Relaxed structures: P-4m2 Si3Ge(112) [diamond structure (110)] on R3c BiAlO3(11-20)

1 cell of Si3Ge(112) on 1 of BiAlO3(11-20), with [1-10] along [1-10-1]; the film is strained by −1.2% and −2.3% in the plane and +1.1% along its normal. The learned potential PET-MAD placed the film on the substrate, for up to three pairs of terminations. DFT then relaxed up to 6 Å on each side of the interface, with the rest of the substrate held and the rest of the film rigid, and the same atoms of each slab alone.

The interface (Al14Bi14Ge12H4O42Si36), relaxed in r2SCAN+rVV10:
122
Lattice="5.3878 0 0 0.0728 7.5934 0 0 0 56" pbc="T T F"
O 2.088 2.393 6.582
O 1.519 5.845 6.763
O 3.318 0.109 7.437
Bi 0.89 3.89 7.372
Bi 0.171 0.002 7.82
Al 3.016 1.836 7.968
Al 2.897 6.042 8.018
O 2.832 4.226 8.284
O 4.528 1.928 8.962
O 4.516 6.167 9.085
O 1.822 1.906 9.336
O 1.698 6.447 9.291
O 0.555 4.067 10.28
Al 0.255 2.152 10.452
Al 0.34 5.932 10.536
Bi 2.764 3.925 10.584
Bi 2.682 0.223 10.721
O 0.401 0.295 10.887
O 4.4 2.397 11.828
O 1.914 5.855 11.775
O 1.726 2.326 11.927
O 4.619 5.865 12.054
O 3.153 0.262 13.029
Bi 0.063 0.044 13.243
Al 3.023 2.116 13.243
Bi 0.099 3.841 13.243
Al 3.06 5.913 13.243
O 3.189 4.058 13.457
O 4.582 2.068 14.431
O 1.712 6.168 14.516
O 4.406 6.168 14.645
O 1.888 2.068 14.73
O 0.495 4.058 15.704
Bi 2.757 0.044 15.918
Al 0.329 2.116 15.918
Bi 2.793 3.841 15.918
Al 0.366 5.913 15.918
O 0.459 0.262 16.132
O 1.925 5.865 17.107
O 4.37 2.372 17.191
O 1.676 2.372 17.321
O 4.619 5.865 17.405
O 3.153 0.262 18.38
Bi 0.063 0.044 18.594
Al 3.023 2.116 18.594
Bi 0.099 3.841 18.594
Al 3.06 5.913 18.594
O 3.189 4.058 18.808
O 1.661 6.128 19.786
O 1.749 2.107 19.921
O 4.469 2.115 19.922
O 4.382 6.12 20.046
O 0.5 4.063 21.147
Bi 2.712 0.189 21.174
Bi 2.76 3.94 21.166
Al 0.364 2.116 21.306
Al 0.378 5.957 21.303
O 0.458 0.257 21.356
O 2.029 5.913 22.292
O 1.943 2.193 22.38
O 4.791 2.155 23.025
O 4.856 5.919 23.046
O 3.28 0.235 23.678
Al 3.06 2.143 23.73
Al 3.103 5.912 23.698
O 3.34 4.038 23.766
Bi 0.205 0.228 24.134
Bi 0.237 4.01 24.213
O 1.992 2.138 25.207
O 2.046 5.949 25.187
Ge 4.248 0.237 26.625
Si 2.913 5.92 26.62
Si 2.841 2.143 26.651
Si 4.266 4.008 26.654
Si 0.138 0.259 28.62
Si 1.528 2.124 28.599
Si 0.179 4.013 28.591
Ge 1.567 5.927 28.58
Si 2.858 2.112 30.537
Si 4.212 0.226 30.559
Ge 4.238 4.029 30.557
Si 2.89 5.955 30.56
Si 0.144 0.198 32.501
Ge 1.519 2.126 32.511
Si 0.179 4.067 32.521
Si 1.583 5.921 32.511
Ge 4.195 0.236 34.471
Si 2.854 2.177 34.481
Si 4.259 4.032 34.472
Si 2.893 5.902 34.462
Si 0.142 0.288 36.442
Si 1.547 2.142 36.432
Si 0.181 4.012 36.422
Ge 1.556 5.94 36.432
Si 4.223 0.253 38.392
Si 2.857 2.123 38.382
Ge 4.231 4.051 38.392
Si 2.891 5.992 38.402
Si 0.144 0.234 40.343
Ge 1.519 2.161 40.352
Si 0.179 4.102 40.362
Si 1.583 5.957 40.352
Ge 4.195 0.272 42.312
Si 2.855 2.213 42.322
Si 4.259 4.067 42.313
Si 2.893 5.937 42.303
Si 0.149 0.307 44.28
Si 1.539 2.173 44.262
Si 0.179 4.048 44.254
Ge 1.564 5.963 44.272
Si 4.21 0.278 46.209
Si 2.847 2.155 46.208
Ge 4.249 4.064 46.236
Si 2.899 6.001 46.24
Si 0.121 0.262 48.155
Ge 1.518 2.157 48.175
Si 0.21 4.106 48.191
Si 1.564 5.987 48.16
H 4.609 0.274 49.347
H 2.459 2.116 49.389
H 4.687 4.123 49.374
H 2.451 6.005 49.362

The strained slab of P-4m2 Si3Ge(112) [diamond structure (110)] alone (Ge12H4Si36), relaxed in r2SCAN+rVV10:
52
Lattice="5.3878 0 0 0.0728 7.5934 0 0 0 38.4" pbc="T T F"
Ge 4.541 0.218 7.599
Si 4.427 3.974 7.824
Si 3.299 2.046 8.503
Si 3.39 5.946 8.474
Si 0.067 0.274 9.925
Si 0.215 4.016 9.879
Si 1.532 2.097 10.002
Ge 1.569 5.962 9.963
Si 4.223 0.225 11.933
Si 2.873 2.118 11.948
Ge 4.284 4.03 11.899
Si 2.903 5.951 11.964
Si 0.15 0.197 13.895
Ge 1.525 2.125 13.905
Si 0.185 4.066 13.915
Si 1.589 5.921 13.905
Ge 4.201 0.236 15.865
Si 2.861 2.177 15.875
Si 4.265 4.031 15.865
Si 2.899 5.901 15.855
Si 0.148 0.287 17.835
Si 1.553 2.142 17.826
Si 0.187 4.012 17.816
Ge 1.562 5.939 17.825
Si 4.229 0.252 19.786
Si 2.863 2.122 19.776
Ge 4.237 4.05 19.785
Si 2.897 5.991 19.795
Si 0.151 0.233 21.736
Ge 1.525 2.161 21.746
Si 1.589 5.956 21.746
Si 0.185 4.102 21.756
Ge 4.201 0.271 23.706
Si 2.861 2.212 23.716
Si 4.265 4.067 23.706
Si 2.899 5.937 23.696
Si 0.185 4.048 25.648
Si 0.155 0.306 25.674
Si 1.545 2.172 25.656
Ge 1.57 5.962 25.665
Si 4.217 0.278 27.602
Si 2.853 2.155 27.601
Ge 4.255 4.064 27.63
Si 2.905 6 27.634
Si 0.128 0.262 29.549
Ge 1.524 2.157 29.569
Si 0.217 4.105 29.585
Si 1.57 5.987 29.553
H 4.615 0.273 30.74
H 2.465 2.116 30.783
H 4.693 4.123 30.767
H 2.457 6.005 30.756

The interface (Al14Bi14Ge12H4O42Si36), relaxed in r2SCAN+rVV10:
122
Lattice="5.3878 0 0 0.0728 7.5934 0 0 0 56" pbc="T T F"
O 4.176 2.322 6.593
O 4.414 5.783 6.756
Bi 5.238 3.905 7.49
Bi 5.234 0.099 7.667
O 3.051 0.223 7.656
Al 3.12 2.039 8.055
Al 3.126 5.962 8.095
O 3.176 4.07 8.2
O 4.565 1.868 9.134
O 1.669 6.189 9.113
O 1.837 2.037 9.31
O 4.433 6.305 9.32
O 0.485 4.061 10.321
Al 0.309 2.127 10.53
Al 0.368 5.93 10.535
Bi 2.72 0.138 10.624
Bi 2.724 3.9 10.62
O 0.496 0.266 10.868
O 1.932 5.84 11.742
O 1.702 2.361 11.94
O 4.388 2.368 11.854
O 4.619 5.865 12.05
O 3.153 0.262 13.024
Bi 0.063 0.044 13.238
Al 3.023 2.116 13.238
Bi 0.099 3.841 13.238
Al 3.06 5.913 13.238
O 3.189 4.058 13.452
O 4.582 2.068 14.427
O 1.712 6.168 14.511
O 4.406 6.168 14.641
O 1.888 2.068 14.725
O 0.495 4.058 15.7
Bi 2.757 0.044 15.914
Al 0.329 2.116 15.914
Bi 2.793 3.841 15.914
Al 0.366 5.913 15.914
O 0.459 0.262 16.128
O 1.925 5.865 17.102
O 4.37 2.372 17.187
O 1.676 2.372 17.316
O 4.619 5.865 17.401
O 3.153 0.262 18.375
Bi 0.063 0.044 18.589
Al 3.023 2.116 18.589
Bi 0.099 3.841 18.589
Al 3.06 5.913 18.589
O 3.189 4.058 18.803
O 4.6 2.058 19.714
O 4.506 6.132 19.855
O 1.821 5.998 20.047
O 1.873 2.137 20.134
Bi 2.76 4.009 21.139
Bi 2.799 0.185 21.241
O 0.429 4.04 21.195
Al 0.194 2.112 21.331
Al 0.207 5.948 21.343
O 0.478 0.246 21.371
O 3.988 2.147 22.262
O 4.046 5.939 22.33
O 1.163 2.17 23.093
O 1.211 5.906 23.088
O 2.63 0.236 23.631
Al 2.943 2.16 23.684
O 2.685 4.026 23.738
Al 2.979 5.889 23.714
Bi 0.331 0.244 24.131
Bi 0.372 4.049 24.219
O 3.963 2.104 25.184
O 4.018 5.938 25.201
Ge 1.688 0.229 26.619
Si 3.097 2.138 26.618
Si 3.17 5.922 26.645
Si 1.754 4.052 26.651
Si 0.414 0.207 28.616
Ge 4.446 2.132 28.575
Si 0.446 4.047 28.585
Si 4.485 5.936 28.593
Si 3.156 5.945 30.532
Si 1.732 0.24 30.554
Si 3.124 2.106 30.553
Ge 1.774 4.03 30.552
Si 0.409 0.269 32.496
Si 4.431 2.139 32.506
Si 0.447 3.993 32.516
Ge 4.495 5.934 32.506
Ge 1.746 0.23 34.466
Si 3.121 2.158 34.457
Si 1.755 4.028 34.467
Si 3.159 5.882 34.476
Si 0.411 0.178 36.437
Ge 4.458 2.12 36.426
Si 0.445 4.048 36.417
Si 4.467 5.918 36.427
Si 1.718 0.214 38.387
Si 3.123 2.068 38.397
Ge 1.782 4.009 38.387
Si 3.157 5.937 38.377
Si 0.409 0.233 40.337
Si 4.43 2.103 40.347
Ge 4.495 5.899 40.347
Si 0.447 3.957 40.357
Ge 1.746 0.195 42.307
Si 3.121 2.123 42.298
Si 1.755 3.993 42.308
Si 3.159 5.847 42.317
Si 0.447 4.012 44.249
Si 0.404 0.16 44.275
Ge 4.449 2.097 44.267
Si 4.475 5.887 44.257
Si 1.73 0.189 46.204
Si 3.114 2.059 46.235
Ge 1.765 3.995 46.231
Si 3.167 5.905 46.203
Si 0.432 0.204 48.15
Si 4.45 2.072 48.155
Si 0.415 3.954 48.186
Ge 4.496 5.903 48.17
H 1.332 0.193 49.342
H 3.563 2.054 49.357
H 1.327 3.937 49.368
H 3.555 5.944 49.384

The interface (Al14Bi14Ge12H4O42Si36), relaxed in r2SCAN+rVV10:
122
Lattice="5.3878 0 0 0.0728 7.5934 0 0 0 56" pbc="T T F"
O 4.513 5.861 6.577
O 1.227 2.212 6.732
O 3.182 0.384 7.449
Bi 5.332 0.047 7.479
Bi 0.197 3.829 7.697
Al 2.711 2.104 7.771
O 3.005 3.985 7.792
Al 3.206 5.832 7.818
O 4.566 2.132 8.812
O 1.723 6.189 8.857
O 4.385 6.183 9.176
O 1.884 2.035 9.358
O 0.515 4.073 10.125
Bi 2.764 0.033 10.371
Al 0.294 2.102 10.362
Bi 2.787 3.825 10.442
Al 0.363 5.932 10.374
O 0.445 0.254 10.621
O 4.35 2.374 11.641
O 1.926 5.852 11.552
O 1.647 2.416 11.839
O 4.619 5.865 11.878
O 3.153 0.262 12.852
Bi 0.063 0.044 13.066
Al 3.023 2.116 13.066
Bi 0.099 3.841 13.066
Al 3.06 5.913 13.066
O 3.189 4.058 13.28
O 4.582 2.068 14.255
O 1.712 6.168 14.339
O 4.406 6.168 14.469
O 1.888 2.068 14.553
O 0.495 4.058 15.528
Bi 2.757 0.044 15.742
Al 0.329 2.116 15.742
Bi 2.793 3.841 15.742
Al 0.366 5.913 15.742
O 0.459 0.262 15.956
O 1.925 5.865 16.931
O 4.37 2.372 17.015
O 1.676 2.372 17.145
O 4.619 5.865 17.229
O 3.153 0.262 18.204
Bi 0.063 0.044 18.418
Al 3.023 2.116 18.418
Bi 0.099 3.841 18.418
Al 3.06 5.913 18.418
O 3.189 4.058 18.632
O 4.581 2.093 19.609
O 1.722 6.115 19.679
O 4.408 6.147 19.813
O 1.876 2.112 19.884
O 0.486 4.06 21.02
Bi 2.683 0.08 21.097
Al 0.352 2.058 21.089
Bi 2.756 3.902 21.053
Al 0.316 6.003 21.128
O 0.493 0.256 21.153
O 1.867 5.854 22.224
O 4.497 2.305 22.398
O 1.787 2.316 22.473
O 4.586 5.838 22.616
Bi 0.057 4.004 23.506
Al 3.191 2.013 23.584
Al 2.979 5.945 23.605
O 2.984 0.204 23.677
O 3.261 4.091 23.819
Bi 0.352 0.19 24.905
O 4.31 2.241 25.132
O 1.753 5.71 25.087
Si 2.524 5.056 26.445
Si 3.529 2.854 26.511
Si 2.14 1.011 26.826
Ge 3.935 6.923 26.799
Si 4.982 3.013 28.471
Ge 1.096 4.9 28.464
Si 0.951 1.129 28.784
Si 5.116 6.811 28.8
Ge 3.749 3.051 30.547
Si 2.362 1.136 30.627
Si 2.313 4.905 30.557
Si 3.707 6.77 30.642
Si 5.07 6.776 32.546
Ge 0.984 1.11 32.555
Si 5.032 3.051 32.565
Si 1.048 4.905 32.556
Si 2.32 1.162 34.526
Si 3.724 3.016 34.516
Si 2.358 4.886 34.506
Ge 3.733 6.814 34.516
Si 1.012 1.127 36.476
Si 5.034 2.997 36.466
Ge 1.021 4.924 36.476
Si 5.068 6.866 36.486
Si 2.322 1.107 38.427
Ge 3.697 3.035 38.436
Si 2.356 4.976 38.446
Si 3.761 6.83 38.437
Ge 0.984 1.145 40.397
Si 5.032 3.087 40.406
Si 1.049 4.941 40.397
Si 5.07 6.811 40.387
Si 2.358 4.922 42.347
Si 2.32 1.197 42.367
Si 3.724 3.052 42.357
Ge 3.733 6.849 42.357
Si 1.004 1.157 44.307
Si 5.032 3.032 44.298
Ge 1.029 4.947 44.316
Si 5.075 6.884 44.324
Si 2.312 1.139 46.252
Ge 3.714 3.049 46.28
Si 2.365 4.985 46.285
Si 3.749 6.856 46.253
Ge 0.983 1.141 48.219
Si 5.063 3.09 48.236
Si 1.029 4.972 48.204
Si 5.047 6.84 48.199
H 1.924 1.1 49.434
H 4.152 3.107 49.418
H 1.916 4.99 49.406
H 4.147 6.851 49.391
